Relaxed crystal structures

LiIrO3 (Pmma), relaxed in r2SCAN:
{"group": "Pmma", "cell": {"a": 7.055, "b": 3.073, "c": 4.752}, "sites": [["Li", "2e", 0.25, 0, 0.453], ["Ir", "2b", 0, 0.5, 0], ["O", "2f", 0.25, 0.5, 0.1901], ["O", "4i", 0.0705, 0, 0.7686]]}

NaIrO3 (Pmma), no spin, relaxed in r2SCAN:
{"group": "Pmma", "cell": {"a": 7.181, "b": 3.1, "c": 5.391}, "sites": [["Na", "2e", 0.25, 0, 0.4522], ["Ir", "2b", 0, 0.5, 0], ["O", "2f", 0.25, 0.5, 0.1354], ["O", "4i", 0.0531, 0, 0.7858]]}

KIrO3 (Cmcm), relaxed in r2SCAN:
{"group": "Cmcm", "cell": {"a": 3.114, "b": 11.369, "c": 7.306}, "sites": [["K", "4c", 0, 0.2514, 0.25], ["Ir", "4a", 0, 0, 0], ["O", "4c", 0, 0.9483, 0.25], ["O", "8f", 0, 0.3958, 0.5461]]}

NaOsO3 (Cmcm), relaxed in r2SCAN:
{"group": "Cmcm", "cell": {"a": 2.906, "b": 10.417, "c": 7.32}, "sites": [["Na", "4c", 0, 0.257, 0.25], ["Os", "4a", 0, 0, 0], ["O", "4c", 0, 0.9395, 0.25], ["O", "8f", 0, 0.376, 0.5523]]}

NaOsO3 (Cmcm), no spin, relaxed in r2SCAN:
{"group": "Cmcm", "cell": {"a": 2.753, "b": 10.675, "c": 7.296}, "sites": [["Na", "4c", 0, 0.2563, 0.25], ["Os", "4a", 0, 0, 0], ["O", "4c", 0, 0.946, 0.25], ["O", "8f", 0, 0.3711, 0.553]]}

AgIrO3 (Cmcm), relaxed in r2SCAN:
{"group": "Cmcm", "cell": {"a": 3.058, "b": 10.762, "c": 7.165}, "sites": [["Ag", "4c", 0, 0.2522, 0.25], ["Ir", "4a", 0, 0, 0], ["O", "4c", 0, 0.932, 0.25], ["O", "8f", 0, 0.3868, 0.5462]]}

NaIrO3 (Cmcm), relaxed in PBEsol:
{"group": "Cmcm", "cell": {"a": 3.072, "b": 10.225, "c": 7.134}, "sites": [["Na", "4c", 0, 0.2518, 0.25], ["Ir", "4a", 0, 0, 0], ["O", "4c", 0, 0.9274, 0.25], ["O", "8f", 0, 0.3866, 0.5577]]}

CaRhO3 (Cmcm), relaxed in PBEsol:
{"group": "Cmcm", "cell": {"a": 3.103, "b": 9.707, "c": 7.242}, "sites": [["Ca", "4c", 0, 0.2499, 0.25], ["Rh", "4a", 0, 0, 0], ["O", "4c", 0, 0.9248, 0.25], ["O", "8f", 0, 0.3728, 0.5511]]}

CaOsO3 (Cmcm), relaxed in r2SCAN:
{"group": "Cmcm", "cell": {"a": 3.2, "b": 9.727, "c": 7.299}, "sites": [["Ca", "4c", 0, 0.2478, 0.25], ["Os", "4a", 0, 0, 0], ["O", "4c", 0, 0.9266, 0.25], ["O", "8f", 0, 0.3748, 0.5503]]}

RbIrO3 (Cmcm), relaxed in r2SCAN:
{"group": "Cmcm", "cell": {"a": 3.143, "b": 11.992, "c": 7.346}, "sites": [["Rb", "4c", 0, 0.2515, 0.25], ["Ir", "4a", 0, 0, 0], ["O", "4c", 0, 0.9526, 0.25], ["O", "8f", 0, 0.4018, 0.5446]]}
